Relaxed structures from a DFT study of a free-standing (001) film of 6 cation layers cut from polar orthorhombic (Pca21) HfO2; polar axis c, 1×2 cell, with 2 × (OH⁻ added on the positive face and H⁺ added on the negative face), doped with 1 Ta for Hf and 1 N for O per 52 Å² cell

They can include metastable forms, forms that only their symmetry keeps from distorting, and reference structures, such as a clean host or a free molecule. Many lattices were held, and may come from another functional. Learned potentials proposed many of the starting structures, and made any amorphous part.

A film (4 H, 23 Hf, 1 N, 49 O and 1 Ta atoms), relaxed in r2SCAN+rVV10:
78
Lattice="5.0147 0 0 0 10.4495 0 0 0 30.4" pbc="T T F"
H 1.525 1.871 7.023
O 2.15 1.232 7.399
H 3.47 4.701 7.402
O 2.708 4.082 7.45
O 4.666 5.917 8.078
O 0.609 8.535 8.139
O 0.298 3.15 8.282
O 4.376 0.537 8.673
Hf 3.535 2.384 8.693
Hf 1.199 4.837 8.743
Hf 1.189 10.34 8.775
Hf 4.06 7.624 8.892
O 2.378 6.439 9.732
O 2.78 9.086 9.751
O 2.181 1.267 10
O 2.694 3.8 9.984
O 0.424 4.562 10.667
O 4.715 7.133 10.675
O 0.476 9.722 10.708
O 4.518 2.04 10.785
Hf 3.716 0.191 11.104
Hf 1.526 7.988 11.142
Hf 3.634 5.294 11.198
Hf 1.326 2.726 11.283
O 2.354 6.533 12.379
O 2.836 9.14 12.365
O 2.314 1.278 12.479
O 2.743 3.926 12.484
O 4.671 0.573 13.056
O 4.656 5.812 13.057
O 0.535 8.399 13.091
O 0.443 3.213 13.161
Hf 3.713 2.335 13.705
Hf 1.361 4.995 13.729
Hf 3.789 7.612 13.659
Hf 1.388 10.208 13.691
O 2.383 6.419 14.918
O 2.805 9.01 14.935
O 2.337 1.15 14.999
O 2.777 3.787 14.991
O 4.7 1.829 15.485
O 4.709 7.113 15.538
O 0.425 4.538 15.575
O 0.417 9.665 15.602
Hf 1.469 7.922 16.097
Hf 1.395 2.702 16.176
Hf 3.685 5.363 16.247
Hf 3.735 0.131 16.268
O 2.191 6.581 17.468
O 2.35 1.4 17.58
O 2.697 3.992 17.555
O 2.605 9.145 17.574
O 0.255 3.225 17.796
O 4.736 0.619 17.949
O 4.58 6.044 18.032
Hf 1.099 4.866 18.657
Hf 3.741 2.498 18.863
Hf 3.457 7.587 18.95
Hf 1.414 10.425 18.895
O 0.187 8.669 19.154
O 2.011 6.23 19.944
O 2.155 3.551 20.009
O 4.63 4.082 20.119
O 2.798 1.129 20.154
O 0.341 1.231 20.241
O 2.483 8.969 20.273
O 4.368 6.724 20.746
Hf 0.945 7.879 21.104
Hf 3.151 5.062 21.168
Ta 1.523 2.29 21.646
Hf 4.042 0.418 21.663
O 5.006 9.226 22.147
O 4.906 2.032 22.525
O 2.256 3.829 22.491
N 2.212 6.723 22.549
O 2.379 0.954 22.63
H 2.92 7.37 22.901
H 1.771 6.327 23.377

A film (4 H, 23 Hf, 1 N, 49 O and 1 Ta atoms), relaxed in r2SCAN+rVV10:
78
Lattice="5.0147 0 0 0 10.4495 0 0 0 30.4" pbc="T T F"
H 1.537 1.824 7.002
O 2.162 1.187 7.38
O 2.718 4.038 7.434
H 3.479 4.657 7.385
O 4.675 5.873 8.061
O 0.622 8.489 8.127
O 0.31 3.106 8.271
O 4.387 0.492 8.659
Hf 3.544 2.34 8.677
Hf 1.208 4.794 8.727
Hf 1.2 10.296 8.759
Hf 4.07 7.58 8.876
O 2.388 6.394 9.722
O 2.791 9.042 9.734
O 2.191 1.225 9.978
O 2.705 3.759 9.969
O 0.433 4.522 10.651
O 4.725 7.089 10.66
O 0.49 9.68 10.696
O 4.525 1.997 10.768
Hf 3.725 0.147 11.085
Hf 1.537 7.942 11.127
Hf 3.644 5.252 11.185
Hf 1.333 2.684 11.264
O 2.849 9.091 12.347
O 2.321 1.234 12.449
O 2.365 6.488 12.372
O 2.75 3.884 12.468
O 4.674 0.532 13.04
O 0.451 3.175 13.141
O 4.666 5.769 13.052
O 0.541 8.347 13.07
Hf 3.714 2.299 13.68
Hf 1.374 4.951 13.721
Hf 3.8 7.565 13.653
Hf 1.393 10.162 13.662
O 2.391 6.375 14.92
O 2.813 8.966 14.912
O 2.336 1.113 14.957
O 2.777 3.745 14.978
O 4.698 1.804 15.461
O 0.426 4.493 15.568
O 4.713 7.073 15.559
O 0.428 9.615 15.553
Hf 1.483 7.881 16.089
Hf 3.74 0.085 16.211
Hf 1.392 2.665 16.162
Hf 3.701 5.312 16.257
O 2.387 1.359 17.499
O 2.719 3.941 17.539
O 2.204 6.538 17.479
O 2.609 9.112 17.543
O 0.308 3.192 17.849
O 4.798 0.594 17.85
O 4.595 5.939 18.077
Hf 1.171 4.833 18.691
Hf 3.763 2.346 18.771
Hf 1.419 10.357 18.857
Hf 3.468 7.547 18.951
O 0.179 8.635 19.115
O 2.93 0.849 19.881
O 2.377 3.492 20.033
O 2.071 6.172 19.98
O 0.353 1.322 20.199
O 2.455 8.869 20.234
O 4.904 4.067 20.375
O 4.408 6.728 20.745
Hf 0.931 7.918 21.134
Hf 3.248 5.082 21.215
Hf 3.942 0.548 21.587
Ta 1.212 2.646 21.615
O 4.933 9.334 22.046
O 2.175 1.204 22.32
O 4.64 2.22 22.505
O 2.063 4.083 22.509
N 2.285 6.837 22.552
H 2.983 7.515 22.862
H 1.89 6.433 23.398

A film (4 H, 23 Hf, 1 N, 49 O and 1 Ta atoms), relaxed in r2SCAN+rVV10:
78
Lattice="5.0147 0 0 0 10.4495 0 0 0 30.4" pbc="T T F"
H 1.527 1.947 6.983
O 2.152 1.309 7.361
O 2.706 4.161 7.409
H 3.468 4.779 7.36
O 4.664 5.996 8.035
O 0.605 8.617 8.109
O 0.297 3.228 8.242
O 4.375 0.618 8.651
Hf 3.532 2.466 8.655
Hf 1.196 4.915 8.703
Hf 1.19 10.422 8.742
Hf 4.053 7.701 8.851
O 2.375 6.518 9.691
O 2.78 9.168 9.712
O 2.693 3.881 9.944
O 2.18 1.353 9.96
O 0.424 4.642 10.626
O 4.711 7.212 10.633
O 0.485 9.812 10.681
O 4.516 2.126 10.757
Hf 3.717 0.274 11.065
Hf 1.52 8.067 11.104
Hf 3.636 5.373 11.157
Hf 1.324 2.809 11.25
O 2.35 6.606 12.34
O 2.843 9.212 12.323
O 2.323 1.361 12.427
O 2.74 4.008 12.44
O 4.672 0.663 13.036
O 4.656 5.873 13.021
O 0.525 8.472 13.035
O 0.451 3.294 13.148
Hf 3.777 7.677 13.626
Hf 1.397 10.277 13.629
Hf 3.708 2.424 13.664
Hf 1.38 5.084 13.701
O 2.34 1.244 14.931
O 2.779 3.863 14.931
O 2.391 6.482 14.887
O 2.82 9.092 14.919
O 4.741 7.14 15.445
O 4.672 1.954 15.521
O 0.451 9.801 15.491
O 0.478 4.597 15.622
Hf 1.407 8.025 16.121
Hf 3.734 0.184 16.174
Hf 1.39 2.773 16.174
Hf 3.731 5.43 16.172
O 2.342 1.393 17.443
O 2.779 3.984 17.404
O 2.374 6.637 17.411
O 2.773 9.242 17.565
O 0.378 8.461 17.836
O 4.722 0.747 17.949
O 0.38 3.331 18.102
O 4.638 5.958 18.108
Hf 1.423 5.112 18.546
Hf 3.671 2.432 18.707
Hf 1.319 10.245 18.666
Hf 3.749 7.723 18.832
N 2.585 3.873 19.944
O 4.883 9.389 19.94
O 2.308 1.187 19.961
O 2.15 6.428 19.957
O 2.404 9.079 20.326
O 4.747 1.702 20.616
O 4.467 6.926 20.702
Hf 3.733 0.06 21.209
Hf 1.428 2.786 21.231
O 5.004 4.344 21.173
Ta 3.301 5.203 21.207
Hf 0.907 8.097 21.347
O 2.378 1.238 22.484
O 2.441 4.119 22.491
O 2.199 6.825 22.466
O 4.883 9.381 22.455
H 2.008 6.462 23.336
H 2.52 1.418 23.417

A film (4 H, 23 Hf, 1 N, 49 O and 1 Ta atoms), relaxed in r2SCAN+rVV10:
78
Lattice="5.0147 0 0 0 10.4495 0 0 0 30.4" pbc="T T F"
H 1.523 1.92 6.989
O 2.147 1.285 7.372
O 2.698 4.139 7.423
H 3.46 4.758 7.374
O 4.657 5.973 8.047
O 0.597 8.595 8.121
O 0.29 3.205 8.257
O 4.369 0.596 8.666
Hf 3.524 2.444 8.668
Hf 1.189 4.893 8.717
Hf 1.183 10.399 8.755
Hf 4.045 7.678 8.863
O 2.367 6.495 9.707
O 2.772 9.145 9.724
O 2.173 1.331 9.971
O 2.686 3.859 9.958
O 0.416 4.62 10.64
O 4.704 7.19 10.644
O 0.479 9.79 10.696
O 4.51 2.103 10.774
Hf 3.71 0.252 11.078
Hf 1.512 8.043 11.118
Hf 3.628 5.352 11.172
Hf 1.319 2.787 11.263
O 2.835 9.189 12.336
O 2.317 1.339 12.435
O 2.343 6.585 12.357
O 2.733 3.987 12.456
O 4.648 5.854 13.034
O 0.514 8.448 13.047
O 4.664 0.641 13.054
O 0.448 3.27 13.162
Hf 3.768 7.654 13.643
Hf 1.39 10.252 13.638
Hf 3.702 2.406 13.674
Hf 1.368 5.064 13.72
O 2.338 1.222 14.929
O 2.775 3.848 14.949
O 2.379 6.461 14.911
O 2.806 9.066 14.929
O 4.666 1.934 15.539
O 4.724 7.124 15.472
O 0.449 9.775 15.503
O 0.453 4.576 15.624
Hf 1.395 7.993 16.147
Hf 3.73 0.155 16.163
Hf 1.395 2.764 16.173
Hf 3.709 5.417 16.211
O 2.349 1.355 17.433
O 2.774 3.972 17.443
O 2.342 6.616 17.449
O 2.783 9.212 17.558
O 0.376 8.457 17.876
O 4.724 0.713 17.956
O 0.424 3.281 18.057
O 4.64 5.954 18.136
Hf 3.729 2.385 18.635
Hf 1.359 5.078 18.639
Hf 1.335 10.195 18.679
Hf 3.701 7.751 18.864
O 2.324 1.24 19.943
O 2.733 3.776 19.885
O 2.349 6.323 19.947
O 4.83 9.454 19.966
N 2.344 9.064 20.368
O 0.296 4.399 20.607
O 4.745 1.753 20.655
O 4.646 7.038 20.757
Hf 3.536 5.222 21.126
Hf 3.664 0.117 21.205
Hf 1.499 2.782 21.16
Ta 0.9 8.314 21.397
O 2.525 4.085 22.387
O 2.335 1.242 22.502
O 4.958 9.522 22.484
O 1.967 7.156 22.599
H 2.511 1.498 23.411
H 1.676 6.672 23.377

A film (4 H, 23 Hf, 1 N, 49 O and 1 Ta atoms), relaxed in r2SCAN+rVV10:
78
Lattice="5.0147 0 0 0 10.4495 0 0 0 30.5" pbc="T T F"
H 1.541 1.936 7.015
O 2.165 1.299 7.397
O 2.717 4.153 7.446
H 3.479 4.772 7.398
O 4.675 5.987 8.073
O 0.616 8.609 8.146
O 0.309 3.219 8.282
O 4.387 0.61 8.691
Hf 3.543 2.458 8.692
Hf 1.208 4.907 8.74
Hf 1.201 10.414 8.779
Hf 4.064 7.693 8.887
O 2.386 6.51 9.728
O 2.791 9.16 9.749
O 2.191 1.345 9.995
O 2.704 3.874 9.981
O 0.435 4.635 10.664
O 4.722 7.205 10.669
O 0.497 9.805 10.719
O 4.526 2.119 10.796
Hf 3.729 0.266 11.101
Hf 1.531 8.059 11.141
Hf 3.647 5.366 11.193
Hf 1.335 2.801 11.286
O 2.362 6.599 12.376
O 2.854 9.205 12.36
O 2.334 1.353 12.46
O 2.752 4 12.476
O 4.683 0.655 13.071
O 4.667 5.867 13.057
O 0.537 8.464 13.072
O 0.464 3.286 13.184
Hf 3.719 2.416 13.697
Hf 1.391 5.078 13.735
Hf 3.789 7.671 13.663
Hf 1.408 10.27 13.664
O 2.403 6.475 14.924
O 2.353 1.236 14.961
O 2.792 3.857 14.967
O 2.831 9.084 14.955
O 4.751 7.134 15.485
O 0.464 9.792 15.525
O 4.684 1.945 15.553
O 0.487 4.593 15.646
Hf 3.747 0.174 16.205
Hf 1.399 2.772 16.203
Hf 3.741 5.423 16.208
Hf 1.419 8.017 16.16
O 2.791 3.982 17.445
O 2.358 1.389 17.468
O 2.383 6.626 17.454
O 2.787 9.236 17.6
O 0.391 8.457 17.874
O 4.739 0.737 17.983
O 0.389 3.326 18.1
O 4.648 5.947 18.145
Hf 1.427 5.103 18.596
Hf 3.69 2.427 18.717
Hf 1.341 10.245 18.704
Hf 3.765 7.717 18.868
O 2.362 1.186 19.983
N 2.568 3.805 19.971
O 2.15 6.425 20.002
O 4.915 9.388 19.98
O 2.441 9.074 20.357
O 4.846 1.664 20.671
O 4.517 6.923 20.724
O 0.09 4.225 21.116
Ta 1.465 2.838 21.211
Hf 3.772 0.06 21.251
Hf 3.319 5.246 21.292
Hf 0.938 8.098 21.374
O 2.319 1.224 22.441
O 2.363 3.902 22.525
O 4.888 9.354 22.496
O 2.17 6.801 22.552
H 2.461 1.503 23.352
H 2.047 6.608 23.485

A film (4 H, 23 Hf, 1 N, 49 O and 1 Ta atoms), relaxed in r2SCAN+rVV10:
78
Lattice="5.0147 0 0 0 10.4495 0 0 0 30.4" pbc="T T F"
H 1.517 1.936 6.994
O 2.141 1.301 7.378
O 2.693 4.155 7.436
H 3.455 4.773 7.386
O 4.652 5.986 8.051
O 0.597 8.604 8.133
O 0.283 3.22 8.264
O 4.364 0.608 8.663
Hf 3.519 2.456 8.676
Hf 1.181 4.906 8.727
Hf 1.178 10.413 8.76
Hf 4.043 7.689 8.872
O 2.364 6.504 9.722
O 2.771 9.157 9.733
O 2.169 1.343 9.978
O 2.679 3.871 9.971
O 0.405 4.633 10.65
O 4.703 7.196 10.652
O 0.476 9.803 10.697
O 4.507 2.113 10.773
Hf 3.705 0.264 11.082
Hf 1.51 8.054 11.124
Hf 3.617 5.36 11.187
Hf 1.312 2.801 11.275
O 2.834 9.201 12.349
O 2.308 1.351 12.445
O 2.343 6.602 12.379
O 2.721 4.002 12.473
O 0.501 8.463 13.023
O 4.655 0.648 13.051
O 4.639 5.868 13.06
O 0.431 3.292 13.165
Hf 1.375 10.26 13.632
Hf 3.697 2.405 13.699
Hf 1.359 5.077 13.744
Hf 3.782 7.666 13.652
O 2.32 1.201 14.943
O 2.38 6.515 14.946
O 2.745 9.033 14.926
O 2.753 3.857 14.961
O 4.662 1.926 15.525
O 4.794 7.149 15.513
O 0.424 9.712 15.494
O 0.424 4.583 15.618
Hf 3.689 0.127 16.208
Hf 1.367 2.767 16.181
Hf 3.687 5.416 16.23
Ta 1.436 8.05 16.205
O 2.344 1.398 17.439
O 2.207 6.584 17.401
O 2.727 3.993 17.457
N 2.701 9.17 17.508
O 0.331 8.437 17.798
O 4.72 0.73 17.944
O 0.365 3.288 18.041
O 4.544 5.957 18.126
Hf 3.687 2.396 18.673
Hf 1.27 5.07 18.655
Hf 1.335 10.224 18.662
Hf 3.67 7.765 18.839
O 2.314 1.211 19.942
O 2.633 3.803 19.887
O 2.206 6.399 19.925
O 4.884 9.397 19.943
O 2.406 9.084 20.333
O 0.186 4.376 20.638
O 4.722 1.717 20.663
O 4.518 6.991 20.748
Hf 3.73 0.065 21.224
Hf 1.455 2.767 21.18
Hf 3.39 5.273 21.172
Hf 0.91 8.159 21.4
O 2.469 4 22.412
O 2.284 1.126 22.457
O 2.186 6.861 22.492
O 4.865 9.425 22.492
H 2.36 1.258 23.406
H 2.02 6.523 23.377
